Relaxed structures: P4/mmm FePt(001) on I-4 ZnGa2Se4(001)

8 cells of FePt(001) on 2 of ZnGa2Se4(001), with [1-10] along [110]; the film is strained by +1.4% and +1.4% in the plane and −1.6% along its normal. The learned potential PET-MAD placed the film on the substrate, for up to three pairs of terminations. DFT then relaxed up to 6 Å on each side of the interface, with the rest of the substrate held and the rest of the film rigid, and the same atoms of each slab alone.

The interface (32 Fe, 16 Ga, 32 Pt, 32 Se and 8 Zn atoms), relaxed in r2SCAN+rVV10:
120
Lattice="5.5327 5.5327 0 -5.5327 5.5327 0 0 0 48" pbc="T T F"
Se 2.216 3.913 6.824
Se -4.54 4.588 6.771
Se -1.926 2.103 6.94
Se -0.997 6.466 6.915
Zn 0.11 1.184 7.435
Ga -1.083 8.781 7.447
Ga 2.524 5.883 8.082
Ga -2.643 5.353 8.251
Se -4.093 6.89 9.638
Se -1.266 3.979 9.712
Se 4.04 4.359 9.722
Se 1.175 7.044 9.736
Zn 2.789 2.804 11.149
Ga -0.041 5.501 11.114
Ga -5.482 5.553 11.144
Zn 2.745 8.27 11.128
Se -4.096 4.238 12.581
Se 1.437 4.238 12.581
Se -1.437 6.827 12.581
Se 4.096 6.827 12.581
Ga 0 2.766 13.85
Ga 0 8.299 13.85
Se -1.472 4.204 15.12
Se 4.061 4.203 15.12
Se -4.061 6.862 15.12
Se 1.472 6.862 15.12
Zn 0 0 16.569
Ga -2.766 2.766 16.569
Ga 2.766 2.766 16.569
Zn 0 5.533 16.569
Se -1.329 1.472 18.019
Se 1.329 4.061 18.019
Se -1.329 7.004 18.019
Se 1.329 9.594 18.019
Ga -2.766 5.533 19.289
Ga 2.766 5.533 19.289
Se 1.295 1.437 20.558
Se -1.295 4.096 20.558
Se 1.295 6.97 20.558
Se -1.295 9.628 20.558
Zn -2.726 2.732 21.994
Zn 2.74 2.804 22.022
Ga 0.029 5.499 21.991
Ga 5.501 5.554 22.027
Se -4.065 4.236 23.424
Se -1.407 6.832 23.416
Se 1.405 4.238 23.529
Se 4.092 6.848 23.535
Ga 0.518 7.819 24.516
Ga -0.496 3.247 24.789
Zn -1.617 4.389 26.603
Ga 1.343 7.008 26.696
Se 0.665 2.15 26.928
Se -4.206 4.323 26.894
Se 3.504 4.825 26.938
Se -1.504 6.992 26.871
Fe -0.307 0.334 28.532
Fe 2.471 3.109 28.535
Fe -3.078 3.151 28.645
Fe -0.349 5.877 28.638
Fe -3.172 5.983 28.587
Fe 2.329 6.006 28.644
Fe -0.454 8.783 28.591
Fe -0.466 3.267 28.678
Pt -1.75 1.777 30.377
Pt 1.005 1.797 30.443
Pt -1.771 4.573 30.444
Pt 1.024 4.553 30.376
Pt 3.776 4.559 30.426
Pt 0.989 7.345 30.396
Pt -4.526 4.572 30.464
Pt -1.769 7.328 30.462
Fe -0.415 0.426 32.25
Fe -3.129 3.143 32.245
Fe -0.385 3.187 32.245
Fe 2.377 3.216 32.249
Fe -0.341 5.93 32.245
Fe 2.385 5.949 32.242
Fe -3.14 5.943 32.267
Fe -0.373 8.708 32.254
Pt -1.76 1.796 34.071
Pt 1.006 1.796 34.071
Pt -4.527 4.562 34.071
Pt -1.76 4.562 34.071
Pt 1.006 4.562 34.071
Pt 3.772 4.562 34.071
Pt -1.76 7.329 34.071
Pt 1.006 7.329 34.071
Fe -0.377 0.413 35.897
Fe -3.143 3.179 35.897
Fe -0.377 3.179 35.897
Fe 2.389 3.179 35.897
Fe -3.143 5.946 35.897
Fe -0.377 5.946 35.897
Fe 2.389 5.946 35.897
Fe -0.377 8.712 35.897
Pt -1.76 1.796 37.722
Pt 1.006 1.796 37.722
Pt -4.527 4.562 37.722
Pt -1.76 4.562 37.722
Pt 1.006 4.562 37.722
Pt 3.772 4.562 37.722
Pt -1.76 7.329 37.722
Pt 1.006 7.329 37.722
Fe -0.377 0.413 39.547
Fe -3.143 3.179 39.547
Fe -0.377 3.179 39.547
Fe 2.389 3.179 39.547
Fe -3.143 5.946 39.547
Fe -0.377 5.946 39.547
Fe 2.389 5.946 39.547
Fe -0.377 8.712 39.547
Pt -1.76 1.796 41.373
Pt 1.006 1.796 41.373
Pt -4.527 4.562 41.373
Pt -1.76 4.562 41.373
Pt 1.006 4.562 41.373
Pt 3.772 4.562 41.373
Pt -1.76 7.329 41.373
Pt 1.006 7.329 41.373

The slab of I-4 ZnGa2Se4(001) alone (16 Ga, 32 Se and 8 Zn atoms), relaxed in r2SCAN+rVV10:
56
Lattice="5.5327 5.5327 0 -5.5327 5.5327 0 0 0 33.6" pbc="T T F"
Se -4.54 4.588 6.606
Se 2.216 3.913 6.659
Se -1.926 2.103 6.776
Se -0.997 6.466 6.75
Zn 0.11 1.184 7.271
Ga -1.083 8.781 7.283
Ga 2.524 5.883 7.918
Ga -2.643 5.353 8.087
Se -1.266 3.979 9.548
Se -4.093 6.89 9.474
Se 4.04 4.359 9.557
Se 1.175 7.044 9.571
Ga -0.041 5.501 10.949
Zn 2.789 2.804 10.984
Ga -5.482 5.553 10.979
Zn 2.745 8.27 10.963
Se -4.096 4.238 12.416
Se 1.437 4.238 12.416
Se -1.437 6.827 12.416
Se 4.096 6.827 12.416
Ga 0 2.766 13.686
Ga 0 8.299 13.686
Se -1.472 4.204 14.956
Se 4.061 4.203 14.956
Se -4.061 6.862 14.956
Se 1.472 6.862 14.956
Zn 0 0 16.405
Ga -2.766 2.766 16.405
Ga 2.766 2.766 16.405
Zn 0 5.533 16.405
Se -1.329 1.472 17.854
Se 1.329 4.061 17.854
Se -1.329 7.004 17.854
Se 1.329 9.594 17.854
Ga -2.766 5.533 19.124
Ga 2.766 5.533 19.124
Se 1.295 1.437 20.394
Se -1.295 4.096 20.394
Se 1.295 6.97 20.394
Se -1.295 9.628 20.394
Zn 2.76 2.814 21.798
Ga 0.029 5.518 21.835
Zn -2.773 2.828 21.881
Ga -5.499 5.526 21.898
Se -1.687 6.612 23.091
Se 1.005 9.338 23.235
Se 1.517 4.284 23.305
Se 4.113 6.891 23.361
Ga 0.09 2.802 24.585
Zn -3.691 4.492 25.364
Ga -1.68 6.7 25.458
Se -1.079 4.357 26.116
Se -4.104 6.856 26.06
Ga 2.005 5.611 26.217
Se 1.399 8.233 26.933
Se -0.963 8.308 26.997

The strained slab of P4/mmm FePt(001) alone (32 Fe and 32 Pt atoms), relaxed in r2SCAN+rVV10:
64
Lattice="5.5327 5.5327 0 -5.5327 5.5327 0 0 0 25.92" pbc="T T F"
Fe -0.346 0.362 6.591
Fe -3.112 3.129 6.591
Fe -0.346 3.129 6.591
Fe 2.421 3.129 6.591
Fe -3.112 5.895 6.591
Fe -0.346 5.895 6.591
Fe 2.421 5.895 6.591
Fe -0.346 8.662 6.591
Pt -1.729 1.746 8.384
Pt 1.037 1.746 8.384
Pt -4.496 4.512 8.384
Pt -1.729 4.512 8.384
Pt 1.037 4.512 8.384
Pt 3.803 4.512 8.384
Pt -1.729 7.279 8.384
Pt 1.037 7.279 8.384
Fe -0.346 0.363 10.22
Fe -3.112 3.129 10.22
Fe -0.346 3.129 10.22
Fe 2.421 3.129 10.22
Fe -3.112 5.896 10.22
Fe -0.346 5.896 10.22
Fe 2.421 5.896 10.22
Fe -0.346 8.662 10.22
Pt -1.729 1.746 12.047
Pt 1.037 1.746 12.047
Pt -4.495 4.512 12.047
Pt -1.729 4.512 12.047
Pt 1.037 4.512 12.047
Pt 3.804 4.512 12.047
Pt -1.729 7.279 12.047
Pt 1.037 7.279 12.047
Fe -0.346 0.363 13.873
Fe -3.112 3.129 13.873
Fe -0.346 3.129 13.873
Fe 2.42 3.129 13.873
Fe -3.112 5.896 13.873
Fe -0.346 5.896 13.873
Fe 2.42 5.896 13.873
Fe -0.346 8.662 13.873
Pt -1.729 1.746 15.698
Pt 1.037 1.746 15.698
Pt -4.495 4.512 15.698
Pt -1.729 4.512 15.698
Pt 1.037 4.512 15.698
Pt 3.804 4.512 15.698
Pt -1.729 7.279 15.698
Pt 1.037 7.279 15.698
Fe -0.346 0.363 17.523
Fe -3.112 3.129 17.523
Fe -0.346 3.129 17.523
Fe 2.42 3.129 17.523
Fe -3.112 5.896 17.523
Fe -0.346 5.896 17.523
Fe 2.42 5.896 17.523
Fe -0.346 8.662 17.523
Pt -1.729 1.746 19.349
Pt 1.037 1.746 19.349
Pt -4.495 4.512 19.349
Pt -1.729 4.512 19.349
Pt 1.037 4.512 19.349
Pt 3.804 4.512 19.349
Pt -1.729 7.279 19.349
Pt 1.037 7.279 19.349

The interface (32 Fe, 16 Ga, 32 Pt, 32 Se and 8 Zn atoms), relaxed in r2SCAN+rVV10:
120
Lattice="5.5327 5.5327 0 -5.5327 5.5327 0 0 0 48" pbc="T T F"
Se -1.378 4.205 7.077
Se -4.153 6.859 7.079
Ga 2.783 5.561 7.162
Se 1.196 7.089 7.273
Se -1.2 9.527 7.274
Zn 2.554 2.568 8.692
Zn -2.559 2.982 8.698
Ga -0.213 5.385 8.676
Ga -5.312 5.685 8.682
Se 1.421 4.256 10.107
Se -1.457 6.838 10.148
Se 4.109 6.813 10.104
Se -4.074 4.233 10.161
Ga 0 2.767 11.412
Ga -0.002 8.298 11.406
Se -1.472 4.204 12.666
Se 4.061 4.203 12.666
Se -4.061 6.862 12.666
Se 1.472 6.862 12.666
Zn 0 0 14.116
Ga -2.766 2.766 14.116
Ga 2.766 2.766 14.116
Zn 0 5.533 14.116
Se -1.329 1.472 15.565
Se 1.329 4.061 15.565
Se -1.329 7.004 15.565
Se 1.329 9.594 15.565
Ga -2.766 5.533 16.835
Ga 2.766 5.533 16.835
Se 1.295 1.437 18.105
Se -1.295 4.096 18.105
Se 1.295 6.97 18.105
Se -1.295 9.628 18.105
Ga 0 0 19.554
Zn -2.766 2.766 19.554
Zn 2.766 2.766 19.554
Ga 0 5.533 19.554
Se -4.096 4.238 21.003
Se 1.437 4.238 21.003
Se -1.437 6.827 21.003
Se 4.096 6.827 21.003
Ga 0.129 2.639 22.262
Ga -0.029 8.303 22.268
Se -1.309 4.184 23.494
Se 1.503 6.861 23.473
Se -3.804 7.11 23.594
Se -1.39 9.631 23.873
Zn 0.184 0.222 24.596
Ga -3.153 3.24 24.67
Zn 0.134 5.44 25.009
Ga -1.163 9.059 26.288
Se -1.752 6.379 26.446
Se 1.455 3.938 26.61
Se -0.836 1.219 26.677
Ga -3.893 4.357 26.688
Se 1.56 7.187 26.971
Fe 2.948 5.436 28.312
Fe 0.109 5.451 28.307
Fe -2.475 8.283 28.317
Fe -2.406 2.818 28.445
Fe 0.156 2.807 28.377
Fe -5.338 5.417 28.416
Fe 0.088 8.386 28.431
Fe -2.539 5.422 28.464
Pt -3.942 6.904 30.089
Pt -1.18 1.345 30.216
Pt -3.945 4.117 30.231
Pt 1.581 4.138 30.186
Pt -1.169 6.882 30.205
Pt -1.215 9.663 30.22
Pt -1.159 4.122 30.286
Pt 1.589 6.89 30.251
Fe -2.545 2.744 32.047
Fe 0.271 2.686 32.02
Fe -5.317 5.505 32.025
Fe -2.589 5.536 32.031
Fe 0.215 5.515 32.047
Fe 2.972 5.5 32.043
Fe -2.617 8.243 32.014
Fe 0.167 8.306 32.038
Pt -1.18 1.353 33.853
Pt -3.946 4.12 33.853
Pt -1.18 4.12 33.853
Pt 1.587 4.12 33.853
Pt -3.946 6.886 33.853
Pt -1.18 6.886 33.853
Pt 1.586 6.886 33.853
Pt -1.18 9.652 33.853
Fe -2.563 2.736 35.678
Fe 0.203 2.736 35.678
Fe -5.329 5.503 35.678
Fe -2.563 5.503 35.678
Fe 0.203 5.503 35.678
Fe 2.97 5.503 35.678
Fe -2.563 8.269 35.678
Fe 0.203 8.269 35.678
Pt -1.18 1.353 37.503
Pt -3.946 4.12 37.503
Pt -1.18 4.12 37.503
Pt 1.587 4.12 37.503
Pt -3.946 6.886 37.503
Pt -1.18 6.886 37.503
Pt 1.586 6.886 37.503
Pt -1.18 9.652 37.503
Fe -2.563 2.736 39.329
Fe 0.203 2.736 39.329
Fe -5.329 5.503 39.329
Fe -2.563 5.503 39.329
Fe 0.203 5.503 39.329
Fe 2.97 5.503 39.329
Fe -2.563 8.269 39.329
Fe 0.203 8.269 39.329
Pt -1.18 1.353 41.154
Pt -3.946 4.12 41.154
Pt -1.18 4.12 41.154
Pt 1.587 4.12 41.154
Pt -3.946 6.886 41.154
Pt -1.18 6.886 41.154
Pt 1.586 6.886 41.154
Pt -1.18 9.652 41.154

The slab of I-4 ZnGa2Se4(001) alone (16 Ga, 32 Se and 8 Zn atoms), relaxed in r2SCAN+rVV10:
56
Lattice="5.5327 5.5327 0 -5.5327 5.5327 0 0 0 33.6" pbc="T T F"
Se -1.378 4.205 7.056
Ga 2.783 5.561 7.141
Se -4.153 6.859 7.058
Se 1.196 7.089 7.252
Se -1.2 9.527 7.253
Zn 2.554 2.568 8.671
Zn -2.559 2.982 8.677
Ga -0.213 5.385 8.655
Ga -5.312 5.685 8.661
Se -4.074 4.233 10.14
Se 1.421 4.256 10.086
Se -1.457 6.838 10.127
Se 4.109 6.813 10.082
Ga 0 2.767 11.391
Ga -0.002 8.298 11.385
Se -1.472 4.204 12.646
Se 4.061 4.203 12.646
Se -4.061 6.862 12.646
Se 1.472 6.862 12.646
Zn 0 0 14.095
Ga -2.766 2.766 14.095
Ga 2.766 2.766 14.095
Zn 0 5.533 14.095
Se -1.329 1.472 15.544
Se 1.329 4.061 15.544
Se -1.329 7.004 15.544
Se 1.329 9.594 15.544
Ga -2.766 5.533 16.814
Ga 2.766 5.533 16.814
Se 1.295 1.437 18.084
Se -1.295 4.096 18.084
Se 1.295 6.97 18.084
Se -1.295 9.628 18.084
Ga 0 0 19.533
Zn -2.766 2.766 19.533
Zn 2.766 2.766 19.533
Ga 0 5.533 19.533
Se -4.096 4.238 20.982
Se 1.437 4.238 20.982
Se -1.437 6.827 20.982
Se 4.096 6.827 20.982
Ga -0.049 8.345 22.249
Ga 0.017 2.755 22.287
Se 1.483 6.736 23.267
Se -1.476 4.208 23.54
Se -4.015 6.856 23.551
Se 4.141 4.159 23.723
Ga 2.529 8.162 24.779
Zn 0.398 5.393 24.96
Zn -0.011 0.271 25.116
Ga -2.733 8.202 25.146
Ga -1.788 4.377 26.434
Se 1.328 9.613 26.357
Se -1.535 1.828 26.51
Se -1.137 6.683 26.489
Se 1.689 4.176 26.552
